Relaxed structures: V7Ge

In V7Ge, one Ge atom in 4 was replaced by Si, As or Sn. All runs used one cell of 32 atoms, in which the atoms and the lattice relaxed.

Si substituting for Ge in V7Ge (Pm-3), 1 in 4, relaxed in r2SCAN:
{"group": "Im-3", "cell": {"a": 9.466}, "sites": [["Ge", "6b", 0, 0, 0.5], ["Si", "2a", 0, 0, 0], ["V", "8c", 0.25, 0.25, 0.25], ["V", "24g", 0, 0.2475, 0.1271], ["V", "24g", 0, 0.2498, 0.3721]]}

Si substituting for Ge in V7Ge (Pm-3), 1 in 4, relaxed in PBEsol:
{"group": "Im-3", "cell": {"a": 9.399}, "sites": [["Ge", "6b", 0, 0, 0.5], ["Si", "2a", 0, 0, 0], ["V", "8c", 0.25, 0.25, 0.25], ["V", "24g", 0, 0.2476, 0.1271], ["V", "24g", 0, 0.2498, 0.3719]]}

Si substituting for Ge in V7Ge (Pm-3), 1 in 4, relaxed in HSE06:
{"group": "Im-3", "cell": {"a": 9.419}, "sites": [["Ge", "6b", 0, 0, 0.5], ["Si", "2a", 0, 0, 0], ["V", "8c", 0.25, 0.25, 0.25], ["V", "24g", 0, 0.2476, 0.1275], ["V", "24g", 0, 0.2498, 0.3719]]}

As substituting for Ge in V7Ge (Pm-3), 1 in 4, relaxed in r2SCAN:
{"group": "Im-3", "cell": {"a": 9.477}, "sites": [["As", "2a", 0, 0, 0], ["Ge", "6b", 0, 0, 0.5], ["V", "8c", 0.25, 0.25, 0.25], ["V", "24g", 0, 0.2492, 0.1281], ["V", "24g", 0, 0.2499, 0.3723]]}

As substituting for Ge in V7Ge (Pm-3), 1 in 4, relaxed in PBEsol:
{"group": "Im-3", "cell": {"a": 9.408}, "sites": [["As", "2a", 0, 0, 0], ["Ge", "6b", 0, 0, 0.5], ["V", "8c", 0.25, 0.25, 0.25], ["V", "24g", 0, 0.2491, 0.1282], ["V", "24g", 0, 0.2499, 0.3722]]}

As substituting for Ge in V7Ge (Pm-3), 1 in 4, relaxed in HSE06:
{"group": "Im-3", "cell": {"a": 9.429}, "sites": [["As", "2a", 0, 0, 0], ["Ge", "6b", 0, 0, 0.5], ["V", "8c", 0.25, 0.25, 0.25], ["V", "24g", 0, 0.2491, 0.1284], ["V", "24g", 0, 0.25, 0.3721]]}

Sn substituting for Ge in V7Ge (Pm-3), 1 in 4, relaxed in r2SCAN:
{"group": "Im-3", "cell": {"a": 9.531}, "sites": [["Ge", "6b", 0, 0, 0.5], ["Sn", "2a", 0, 0, 0], ["V", "8c", 0.25, 0.25, 0.25], ["V", "24g", 0, 0.2502, 0.3726], ["V", "24g", 0, 0.2559, 0.1302]]}

Sn substituting for Ge in V7Ge (Pm-3), 1 in 4, relaxed in PBEsol:
{"group": "Im-3", "cell": {"a": 9.463}, "sites": [["Ge", "6b", 0, 0, 0.5], ["Sn", "2a", 0, 0, 0], ["V", "8c", 0.25, 0.25, 0.25], ["V", "24g", 0, 0.2501, 0.3725], ["V", "24g", 0, 0.256, 0.1305]]}

Sn substituting for Ge in V7Ge (Pm-3), 1 in 4, relaxed in HSE06:
{"group": "Im-3", "cell": {"a": 9.481}, "sites": [["Ge", "6b", 0, 0, 0.5], ["Sn", "2a", 0, 0, 0], ["V", "8c", 0.25, 0.25, 0.25], ["V", "24g", 0, 0.2503, 0.3725], ["V", "24g", 0, 0.2558, 0.1302]]}
